Relaxed structures: P63/mmc Ti3SiC2(0001) on Cmcm CrB(111)

11 cells of Ti3SiC2(0001) on 5 of CrB(111), with [1-100] along [11-2]; the film is strained by −3.0% and −4.8% in the plane and +2.5% along its normal. The learned potential PET-MAD placed the film on the substrate, for up to three pairs of terminations. DFT then relaxed up to 6 Å on each side of the interface, with the rest of the substrate held and the rest of the film rigid, and the same atoms of each slab alone.

The interface (60 B, 44 C, 60 Cr, 22 Si and 66 Ti atoms), relaxed in r2SCAN+rVV10:
252
Lattice="3.0755 4.0279 0 -14.3667 8.0559 0 0 0 43.2" pbc="T T F"
B -3.604 3.335 7.323
B 0.5 3.335 7.323
B -12.839 7.363 7.323
B -8.735 7.363 7.323
B -4.632 7.363 7.323
Cr -5.696 3.879 7.637
Cr -1.593 3.879 7.637
Cr 2.511 3.879 7.637
Cr -10.828 7.907 7.637
Cr -6.724 7.907 7.637
B -0.546 2.048 7.791
B -9.781 6.075 7.791
B -5.678 6.075 7.791
B -1.574 6.075 7.791
B -10.81 10.104 7.791
Cr -7.736 5.415 7.92
Cr -3.633 5.415 7.92
Cr 0.471 5.415 7.92
Cr -12.868 9.443 7.92
Cr -8.764 9.443 7.92
B -1.532 2.691 9.282
B -10.767 6.719 9.282
B -6.663 6.719 9.282
B -2.56 6.719 9.282
B -11.795 10.747 9.282
Cr -3.611 3.324 9.478
Cr 0.493 3.324 9.478
Cr -12.846 7.352 9.478
Cr -8.742 7.352 9.478
Cr -4.639 7.352 9.478
Cr -0.52 0.855 9.801
Cr -5.651 4.883 9.801
Cr -1.548 4.883 9.801
Cr -10.783 8.911 9.801
Cr -6.68 8.911 9.801
B -2.58 1.475 9.998
B -7.712 5.503 9.998
B -3.608 5.503 9.998
B -12.843 9.531 9.998
B -8.74 9.531 9.998
B -3.601 2.188 11.254
B 0.503 2.188 11.254
B -8.732 6.216 11.254
B -4.629 6.216 11.254
B -9.761 10.244 11.254
Cr -1.549 2.796 11.412
Cr -10.784 6.824 11.412
Cr -6.681 6.824 11.412
Cr -2.577 6.824 11.412
Cr -11.812 10.852 11.412
Cr -7.708 4.368 11.813
Cr -3.605 4.368 11.813
Cr 0.499 4.368 11.813
Cr -12.84 8.396 11.813
Cr -8.736 8.396 11.813
B -0.525 0.946 11.973
B -5.656 4.973 11.973
B -1.553 4.973 11.973
B -10.788 9.001 11.973
B -6.684 9.001 11.973
B -1.548 1.667 13.224
B -6.68 5.695 13.224
B -2.577 5.695 13.224
B -11.812 9.723 13.224
B -7.708 9.723 13.224
Cr -3.6 2.273 13.383
Cr 0.503 2.273 13.383
Cr -8.732 6.301 13.383
Cr -4.628 6.301 13.383
Cr -9.76 10.329 13.383
Cr -5.661 3.857 13.804
Cr -1.558 3.857 13.816
Cr 2.544 3.854 13.808
Cr -10.794 7.886 13.806
Cr -6.69 7.884 13.819
B -7.714 4.457 13.97
B -3.606 4.461 13.955
B 0.494 4.451 13.971
B -12.845 8.493 13.95
B -8.738 8.478 13.967
B 0.511 1.156 15.219
B -8.724 5.184 15.242
B -4.619 5.193 15.212
B -0.517 5.184 15.235
B -9.757 9.215 15.216
Cr -1.545 1.749 15.381
Cr -6.683 5.787 15.379
Cr -2.564 5.785 15.383
Cr -11.814 9.813 15.373
Cr -7.7 9.804 15.384
Cr -3.577 3.345 15.75
Cr -12.816 7.369 15.735
Cr 0.503 3.322 15.804
Cr -8.73 7.358 15.799
Cr -4.62 7.361 15.793
B 2.539 3.943 15.92
B -5.658 3.962 15.915
B -10.789 7.993 15.938
B -1.551 3.961 15.962
B -6.692 7.976 15.956
Cr 0.518 1.194 17.325
B -6.638 4.615 17.307
B 1.546 4.589 17.294
Cr -4.599 5.268 17.288
B -7.698 8.643 17.317
Cr -9.735 9.323 17.297
B -2.524 4.647 17.407
Cr -8.709 5.226 17.398
Cr -0.487 5.268 17.362
B -11.763 8.679 17.384
Cr -1.546 2.722 17.609
Cr -10.768 6.779 17.589
Cr -6.677 6.775 17.644
Cr -2.51 6.806 17.565
Cr -11.759 10.824 17.614
B -12.796 7.392 17.824
B -3.605 3.41 17.852
B 0.522 3.353 18.047
B -4.54 7.346 17.991
B -8.784 7.466 18.005
Ti -6.149 4.469 19.727
Ti 1.623 4.804 19.715
Ti -8.034 9.161 19.736
Ti 1.239 1.927 19.822
Ti -1.047 3.735 19.843
Ti -3.417 5.574 19.771
Ti -10.732 8.124 19.753
Ti -3.755 2.591 19.887
Ti -8.443 6.275 19.881
Ti -5.741 7.385 19.908
Ti -10.402 11.033 19.882
C -5.078 5.787 20.949
C -2.391 6.909 20.939
C -12.436 8.375 20.935
C -9.719 9.448 20.938
C -0.421 2.136 20.96
C 2.28 3.247 20.972
C -2.754 3.98 20.952
C -7.771 4.706 20.989
C -0.023 5.064 20.98
C -10.127 6.528 20.956
C -7.421 7.632 20.998
Ti -4.435 4.215 22.25
Ti -11.787 6.775 22.247
Ti 0.235 0.559 22.252
Ti -2.086 2.382 22.267
Ti 0.613 3.483 22.265
Ti -1.725 5.316 22.266
Ti -6.753 6.037 22.278
Ti -4.049 7.138 22.263
Ti -9.099 7.877 22.261
Ti -6.393 8.98 22.274
Ti -11.417 9.706 22.256
C 1.269 1.896 23.559
C -3.771 2.633 23.562
C -1.068 3.731 23.56
C -6.102 4.457 23.557
C 1.638 4.826 23.557
C -3.4 5.558 23.556
C -8.437 6.294 23.568
C -5.73 7.391 23.566
C -10.772 8.123 23.553
C -8.07 9.222 23.558
C -10.395 11.055 23.559
Ti -0.414 2.146 24.705
Ti 2.29 3.245 24.705
Ti -2.746 3.977 24.705
Ti -7.783 4.709 24.705
Ti -0.042 5.075 24.705
Ti -5.079 5.808 24.705
Ti -10.116 6.54 24.705
Ti -2.375 6.906 24.705
Ti -7.411 7.639 24.705
Ti -12.448 8.371 24.705
Ti -9.744 9.47 24.705
Si 0.242 0.573 26.773
Si -2.09 2.404 26.773
Si 0.614 3.503 26.773
Si -4.423 4.235 26.773
Si -1.719 5.334 26.773
Si -6.755 6.066 26.773
Si -11.792 6.798 26.773
Si -4.051 7.165 26.773
Si -9.088 7.897 26.773
Si -6.384 8.995 26.773
Si -11.42 9.728 26.773
Ti -0.412 2.148 28.842
Ti 2.292 3.247 28.842
Ti -2.744 3.979 28.842
Ti -7.781 4.712 28.842
Ti -0.04 5.078 28.842
Ti -5.077 5.81 28.842
Ti -10.113 6.543 28.842
Ti -2.373 6.909 28.842
Ti -7.409 7.641 28.842
Ti -12.446 8.373 28.842
Ti -9.742 9.472 28.842
C 1.267 1.899 29.991
C -3.77 2.631 29.991
C -1.066 3.729 29.991
C -6.102 4.462 29.991
C 1.639 4.828 29.991
C -3.398 5.56 29.991
C -8.435 6.293 29.991
C -5.731 7.391 29.991
C -10.767 8.124 29.991
C -8.063 9.222 29.991
C -10.396 11.053 29.991
Ti 0.241 0.554 31.297
Ti -2.092 2.385 31.297
Ti 0.612 3.483 31.297
Ti -4.424 4.215 31.297
Ti -1.72 5.314 31.297
Ti -6.757 6.046 31.297
Ti -11.794 6.779 31.297
Ti -4.053 7.145 31.297
Ti -9.09 7.877 31.297
Ti -6.385 8.976 31.297
Ti -11.422 9.708 31.297
C -0.412 2.136 32.602
C 2.292 3.234 32.602
C -2.745 3.967 32.602
C -7.781 4.699 32.602
C -0.041 5.065 32.602
C -5.077 5.798 32.602
C -10.114 6.53 32.602
C -2.373 6.896 32.602
C -7.41 7.629 32.602
C -12.446 8.361 32.602
C -9.742 9.46 32.602
Ti 1.267 1.889 33.759
Ti -3.769 2.621 33.759
Ti -1.065 3.72 33.759
Ti -6.102 4.452 33.759
Ti 1.639 4.818 33.759
Ti -3.398 5.551 33.759
Ti -8.435 6.283 33.759
Ti -5.731 7.382 33.759
Ti -10.767 8.114 33.759
Ti -8.063 9.213 33.759
Ti -10.396 11.043 33.759
Si 0.24 0.53 35.889
Si -2.092 2.361 35.889
Si 0.612 3.46 35.889
Si -4.425 4.192 35.889
Si -1.721 5.291 35.889
Si -6.757 6.023 35.889
Si -11.794 6.755 35.889
Si -4.053 7.121 35.889
Si -9.09 7.854 35.889
Si -6.386 8.952 35.889
Si -11.422 9.685 35.889

The strained slab of P63/mmc Ti3SiC2(0001) alone (44 C, 22 Si and 66 Ti atoms), relaxed in r2SCAN+rVV10:
132
Lattice="3.0755 4.0279 0 -14.3667 8.0559 0 0 0 30.24" pbc="T T F"
Ti 1.269 1.88 7.118
Ti -3.767 2.613 7.118
Ti -1.063 3.711 7.118
Ti -6.1 4.444 7.118
Ti 1.641 4.81 7.118
Ti -3.396 5.542 7.118
Ti -8.432 6.274 7.118
Ti -5.728 7.373 7.118
Ti -10.765 8.105 7.118
Ti -8.061 9.204 7.118
Ti -10.393 11.035 7.118
C -0.411 2.129 8.214
C 2.293 3.228 8.214
C -2.743 3.96 8.214
C -7.78 4.693 8.214
C -0.039 5.059 8.214
C -5.076 5.791 8.214
C -10.112 6.524 8.214
C -2.372 6.89 8.214
C -7.408 7.622 8.214
C -12.445 8.354 8.214
C -9.741 9.453 8.214
Ti 0.243 0.544 9.547
Ti -2.089 2.375 9.547
Ti 0.615 3.473 9.547
Ti -4.422 4.206 9.547
Ti -1.718 5.304 9.547
Ti -6.754 6.037 9.547
Ti -11.791 6.769 9.547
Ti -4.05 7.135 9.547
Ti -9.087 7.867 9.547
Ti -6.383 8.966 9.547
Ti -11.419 9.698 9.547
C 1.268 1.889 10.836
C -3.768 2.621 10.836
C -1.064 3.72 10.836
C -6.101 4.452 10.836
C 1.64 4.818 10.836
C -3.397 5.551 10.835
C -8.433 6.283 10.836
C -5.729 7.382 10.836
C -10.766 8.114 10.835
C -8.062 9.213 10.836
C -10.394 11.043 10.835
Ti -0.412 2.138 11.977
Ti 2.292 3.236 11.977
Ti -2.744 3.969 11.977
Ti -7.781 4.701 11.977
Ti -0.04 5.067 11.977
Ti -5.077 5.8 11.977
Ti -10.113 6.532 11.977
Ti -2.373 6.898 11.977
Ti -7.409 7.63 11.977
Ti -12.446 8.363 11.977
Ti -9.742 9.461 11.977
Si 0.245 0.565 14.045
Si -2.088 2.396 14.045
Si 0.616 3.494 14.045
Si -4.421 4.227 14.045
Si -1.717 5.325 14.045
Si -6.753 6.058 14.045
Si -11.79 6.79 14.045
Si -4.049 7.156 14.045
Si -9.086 7.889 14.045
Si -6.382 8.987 14.045
Si -11.418 9.72 14.045
Ti -0.409 2.14 16.114
Ti 2.295 3.239 16.114
Ti -2.742 3.971 16.114
Ti -7.778 4.703 16.114
Ti -0.038 5.069 16.114
Ti -5.074 5.802 16.114
Ti -10.111 6.534 16.114
Ti -2.37 6.9 16.114
Ti -7.407 7.633 16.114
Ti -12.443 8.365 16.114
Ti -9.739 9.463 16.114
C 1.269 1.89 17.263
C -3.767 2.623 17.263
C -1.063 3.721 17.263
C -6.1 4.453 17.263
C 1.641 4.82 17.263
C -3.396 5.552 17.263
C -8.432 6.284 17.263
C -5.728 7.383 17.263
C -10.765 8.115 17.263
C -8.061 9.214 17.263
C -10.393 11.045 17.263
Ti 0.243 0.545 18.569
Ti -2.09 2.376 18.569
Ti 0.615 3.475 18.569
Ti -4.422 4.207 18.569
Ti -1.718 5.306 18.569
Ti -6.755 6.038 18.569
Ti -11.791 6.77 18.569
Ti -4.051 7.136 18.569
Ti -9.087 7.869 18.569
Ti -6.383 8.967 18.569
Ti -11.42 9.7 18.569
C -0.41 2.127 19.875
C 2.294 3.226 19.875
C -2.742 3.958 19.875
C -7.779 4.691 19.875
C -0.038 5.057 19.875
C -5.075 5.789 19.875
C -10.111 6.522 19.875
C -2.371 6.888 19.875
C -7.407 7.62 19.875
C -12.444 8.352 19.875
C -9.74 9.451 19.875
Ti 1.269 1.88 21.031
Ti -3.767 2.613 21.031
Ti -1.063 3.711 21.031
Ti -6.1 4.444 21.031
Ti 1.641 4.81 21.031
Ti -3.396 5.542 21.031
Ti -8.432 6.275 21.031
Ti -5.728 7.373 21.031
Ti -10.765 8.105 21.031
Ti -8.061 9.204 21.031
Ti -10.393 11.035 21.031
Si 0.242 0.522 23.161
Si -2.09 2.353 23.161
Si 0.614 3.451 23.161
Si -4.423 4.184 23.161
Si -1.719 5.282 23.161
Si -6.755 6.014 23.161
Si -11.792 6.747 23.161
Si -4.051 7.113 23.161
Si -9.088 7.845 23.161
Si -6.384 8.944 23.161
Si -11.42 9.676 23.161
